Relaxed structures from a DFT study of an extra H atom in amorphous TaN

They can include metastable forms, forms that only their symmetry keeps from distorting, and reference structures, such as a clean host or a free molecule. Many lattices were held, and may come from another functional. Learned potentials proposed many of the starting structures, and made any amorphous part.

A cell of the glass with one added H atom (1 H, 56 N and 56 Ta atoms), relaxed in r2SCAN:
113
Lattice="10.8388 -0.2124 0.128 -0.2173 11.0257 0.0145 0.1401 0.0187 11.3057" pbc="T T T"
N 4.33 10.668 0.235
Ta 9.439 3.449 0.379
N 6.938 7.529 0.416
N 1.579 9.261 0.632
N 8.002 1.906 0.659
Ta 0.124 10.957 0.817
Ta 5.814 9.299 0.851
Ta 0.385 5.729 1.037
N 10.005 7.29 1.028
N 5.467 2.114 1.295
N 5.121 4.983 1.288
Ta 1.214 2.76 1.445
Ta 6.872 3.72 1.443
N 2.214 0.775 1.512
Ta 3.965 3.449 1.679
Ta 3.461 6.48 1.734
Ta 8.215 0.126 1.887
N 2.232 4.811 1.882
Ta 3.167 9.945 1.951
N 10.459 3.719 2.214
Ta 6.297 6.462 2.218
Ta 8.481 8.212 2.199
N 10.207 0.766 2.418
Ta 0.591 8.321 2.35
N 2.647 8.06 2.733
Ta 9.088 4.992 3.15
N 0.123 6.344 3.053
Ta 5.762 1.122 3.216
N 7.054 4.73 3.311
N 7.804 1.566 3.497
N 4.041 2.487 3.456
N 1.22 2.609 3.546
N 4.582 6.277 3.507
Ta 5.793 9.352 3.477
Ta 2.561 1.042 3.648
Ta 9.859 2.325 3.733
Ta 1.187 4.744 3.842
N 6.996 7.629 3.775
N 3.992 10.423 3.834
N 9.819 8.358 3.898
Ta 10.053 10.363 3.88
N 1.246 10.276 3.953
Ta 2.487 8.704 4.7
Ta 7.15 3.12 4.762
N 8.928 6.13 4.998
N 2.001 6.529 5.036
Ta -0.004 7.072 5.046
Ta 6.973 5.841 5.213
Ta 3.921 5.862 5.231
Ta 8.159 8.492 5.191
Ta 7.879 0.412 5.414
N 10.25 0.866 5.353
N 2.665 4.123 5.414
N 5.511 4.335 5.433
N 5.931 1.408 5.488
Ta 4.226 2.736 5.458
Ta 1.056 2.65 5.662
N 2.943 1.117 5.777
Ta 4.531 10.641 5.873
N 4.007 8.479 5.978
N 6.605 9.704 6.125
Ta 1.057 10.862 6.099
Ta 9.475 4.323 6.171
N 1.131 8.686 6.225
N 8.154 2.405 6.406
N 5.413 6.466 6.481
Ta 1.482 5.256 6.822
N 8.916 8.243 7.012
N 10.503 6.065 7.191
N 7.721 5.047 7.302
H 3.119 6.039 7.296
Ta 5.63 8.274 7.3
Ta 9.752 1.409 7.438
N 1.196 1.694 7.607
N 4.374 3.027 7.56
Ta 5.684 4.698 7.618
N 10.263 10.349 7.628
Ta 6.236 1.824 7.705
Ta 2.757 9.077 7.725
Ta 8.162 9.963 7.816
Ta 3.384 1.066 7.915
Ta 10.701 8.216 7.925
N 10.012 3.472 8.146
Ta 8.111 6.785 8.243
N 1.888 4.471 8.8
N 4.215 8.009 8.816
Ta 8.157 3.75 9.03
N 6.966 8.577 8.989
Ta 0.802 10.963 9.018
N 7.593 1.71 9.236
N 4.695 5.285 9.336
Ta 10.747 5.303 9.275
Ta 2.843 6.384 9.304
N 2.878 10.507 9.287
Ta 0.646 2.746 9.371
Ta 3.629 3.527 9.453
N 4.822 1.646 9.588
N 9.643 7.33 9.632
Ta 5.663 7.087 10.003
Ta 9.188 0.793 10.414
Ta 8.398 8.964 10.477
N 10.253 10.029 10.528
N 1.248 6.31 10.568
Ta 0.528 8.245 10.599
Ta 3.497 8.989 10.623
Ta 3.223 0.916 10.891
N 7.695 4.285 10.935
Ta 6.338 1.169 10.959
N 3.746 6.951 11.118
Ta 8.614 6.109 11.175
N 7.331 10.596 11.194
N 3.04 2.95 11.315
N 10.919 1.777 11.36

A cell of the glass with one added H atom (1 H, 56 N and 56 Ta atoms), relaxed in r2SCAN:
113
Lattice="11.1741 0.145 -0.0161 0.1468 11.2452 0.08 -0.0188 0.0754 10.7747" pbc="T T T"
N 7.525 1.485 0.141
N 2.303 1.977 0.129
N 9.986 3.932 0.097
Ta 3.813 3.601 0.309
Ta 10.335 9.162 0.264
Ta 10.337 6.111 0.364
Ta 1.813 8.005 0.455
Ta 7.646 7.956 0.465
Ta 6.853 4.888 0.587
N 2.992 9.935 0.659
Ta 3.629 0.571 0.895
Ta 5.193 9.499 0.922
Ta 8.011 10.796 1.099
N 9.541 7.639 1.431
N 10.625 1.776 1.601
Ta 6.31 2.133 1.579
N 3.819 5.317 1.603
Ta 1.678 5.106 1.696
N 3.836 8.011 1.721
N 5.346 0.09 1.947
N 7.851 3.652 1.872
N 6.707 6.383 2.013
N 0.543 9.015 2.055
Ta 9.975 3.745 2.234
N 7.329 9.171 2.213
Ta 1.64 2.145 2.261
N 10.852 5.576 2.454
N 2.341 0.314 2.607
N 7.889 0.872 2.704
Ta 2.477 9.482 2.75
Ta 4.13 3.712 2.933
Ta 9.538 9.143 2.961
Ta 9.78 0.747 3.173
Ta 0.496 7.201 3.166
Ta 3.854 6.596 3.277
Ta 7.059 4.777 3.447
N 5.777 2.527 3.649
Ta 6.932 7.663 3.558
Ta 4.237 0.645 3.719
N 0.494 2.931 3.664
N 2.515 4.954 3.77
N 2.282 7.698 4.072
N 8.846 4.119 4.246
N 5.128 5.078 4.15
H 1.338 9.978 4.218
N 5.097 7.861 4.418
Ta 9.331 6.158 4.534
N 10.3 10.302 4.463
Ta 7.23 1.346 4.557
N 8.579 8.297 4.655
N 3.552 10.24 4.707
Ta 2.357 3.084 5.033
N 6.139 11.174 5.022
N 9.31 1.5 5.132
Ta 10.416 3.309 5.17
N 7.218 6.271 5.243
N 11.243 6.789 5.207
N 4.007 1.706 5.522
Ta 5.231 3.452 5.539
Ta 2.16 6.069 5.577
N 1.23 1.395 5.736
Ta 2.033 9.059 5.683
Ta 10.305 8.581 5.836
Ta 10.887 0.197 5.884
Ta 5.023 6.242 5.943
Ta 5.154 9.483 5.89
N 7.066 2.662 6.211
N 0.87 4.027 6.21
N 3.572 4.547 6.215
Ta 2.921 0.24 6.535
Ta 7.674 4.744 6.495
Ta 7.533 8.075 6.532
Ta 10.806 5.646 6.942
Ta 5.759 0.874 7.005
N 0.478 9.544 7.062
N 9.556 3.886 7.235
N 3.34 9.479 7.206
N 6.808 9.99 7.209
Ta 8.693 1.935 7.258
N 5.493 7.782 7.363
N 9.589 11.233 7.468
Ta 0.94 2.345 7.583
N 1.541 6.425 7.596
N 4.993 2.71 7.899
Ta 3.347 7.499 7.929
Ta 4.046 4.5 8.278
N 1.798 0.49 8.393
N 7.241 1.055 8.426
N 4.56 11.272 8.408
Ta 0.394 8.012 8.529
Ta 8.983 7.443 8.646
Ta 6.318 6.327 8.73
Ta 8.264 10.254 8.709
N 2.044 3.684 8.758
Ta 11.161 11.202 8.817
Ta 5.607 9.282 8.888
Ta 3.412 1.724 9.033
N 10.67 6.076 9.037
Ta 8.912 4.444 9.141
N 10.803 1.998 9.155
Ta 3.003 10.142 9.417
Ta 6.567 2.736 9.474
Ta 1.635 5.662 9.571
N 0.926 9.542 9.912
N 5.341 4.807 9.963
N 8.098 6.148 10.184
N 5.728 7.736 10.309
N 9.571 11.054 10.311
Ta 0.789 3.245 10.392
N 6.86 10.014 10.376
N 4.895 1.973 10.606
Ta 9.457 1.882 10.674
Ta 4.122 6.605 10.774

A cell of the glass with one added H atom (1 H, 56 N and 56 Ta atoms), relaxed in r2SCAN:
113
Lattice="10.9836 0.1176 -0.1858 0.1194 11.182 0.0872 -0.1883 0.0863 11.0105" pbc="T T T"
Ta 9.23 3.436 -0.025
Ta 7.05 5.618 0.25
N 1.505 9.718 0.201
Ta 4.523 11.027 0.208
N 8.424 10.04 0.369
N 10.126 1.516 0.611
N 2.223 5.806 0.563
Ta 1.182 0.569 0.665
Ta 4.241 5.063 0.806
N 9.547 6.235 0.801
N 5.645 1.327 0.925
Ta 1.256 4.025 1.14
Ta 5.314 7.836 1.285
Ta 8.582 8.064 1.299
Ta 3.509 2.076 1.394
N 8.065 4.116 1.45
Ta 0.549 6.839 1.542
N 10.552 8.794 1.484
Ta 6.286 3.116 1.632
N 5.707 9.784 1.554
Ta 9.889 10.741 1.677
N 3.022 11.145 1.895
N 7.016 6.904 2.075
Ta 7.175 11.099 2.066
N 1.477 2.215 2.159
Ta 1.558 9.332 2.258
N 4.392 3.755 2.431
N 4.269 6.518 2.4
Ta 9.426 5.162 2.638
Ta 10.441 2.181 2.668
N 0.546 5.084 2.752
N 8.858 0.846 2.898
N 8.271 9.476 3.098
Ta 5.916 5.451 3.217
Ta 4.556 10.422 3.174
N 1.382 7.654 3.436
N 5.941 0.603 3.622
Ta 2.072 0.848 3.717
N 6.576 3.555 3.753
N 9.265 3.406 3.931
Ta 3.541 7.669 3.913
Ta 4.719 2.401 4.05
N 2.59 9.751 4.049
Ta 7.656 1.874 4.168
Ta 8.347 7.696 4.237
N 0.156 1.145 4.613
Ta 1.039 5.965 4.554
N 9.559 6.055 4.596
Ta 9.674 10.743 4.59
N 2.726 2.533 4.666
N 5.127 9.083 4.664
N 6.703 6.488 4.917
N 3.019 5.767 4.977
Ta 7.922 4.642 5.16
N 9.785 8.735 5.219
Ta 0.938 8.821 5.326
Ta 6.571 10.609 5.435
N 0.473 4.295 5.547
Ta 10.273 2.735 5.735
Ta 4.941 5.402 5.878
Ta 3.498 9.966 5.883
Ta 2.353 3.886 6.085
Ta 5.925 7.984 6.274
Ta 0.735 0.12 6.432
Ta 3.273 1.437 6.385
N 0.87 6.985 6.379
N 5.112 11.274 6.643
N 6.315 3.989 6.697
Ta 10.274 5.562 6.688
Ta 2.997 7.085 6.816
H 7.73 7.764 6.809
Ta 8.47 0.663 6.866
Ta 5.945 2.027 6.86
N 1.269 2.238 6.992
N 8.289 5.474 7.005
Ta 9.124 9.062 7.179
N 3.53 4.909 7.445
N 4.25 8.648 7.38
N 0.389 9.547 7.512
N 9.668 2.083 7.702
N 2.693 11.043 7.651
N 5.748 6.4 7.782
Ta 8.146 3.579 7.959
N 9.74 7.217 8.057
N 4.463 2.255 8.353
Ta 0.736 7.709 8.41
N 0.661 5.306 8.532
Ta 7.68 6.726 8.49
Ta 4.621 10.463 8.522
Ta 0.233 3.21 8.608
Ta 5.31 4.564 8.697
N 8.98 10.514 8.712
N 2.747 7.059 8.92
Ta 4.795 7.59 9.307
Ta 1.65 10.328 9.254
Ta 2.579 4.968 9.367
Ta 2.812 1.951 9.534
Ta 9.787 1.008 9.617
N 0.814 1.244 9.634
Ta 7.304 9.53 9.626
N 8.169 5.001 9.689
N 8.01 2.182 9.828
Ta 10.102 5.942 9.783
N 6.048 11.079 9.802
Ta 6.08 1.986 9.859
N 3.605 9.4 9.956
Ta 10.273 9.43 10.322
N 0.293 7.453 10.48
N 6.672 7.766 10.55
N -0.093 3.969 10.586
N 5.675 3.984 10.702
Ta 2.344 8 10.792
N 2.863 3.553 10.898
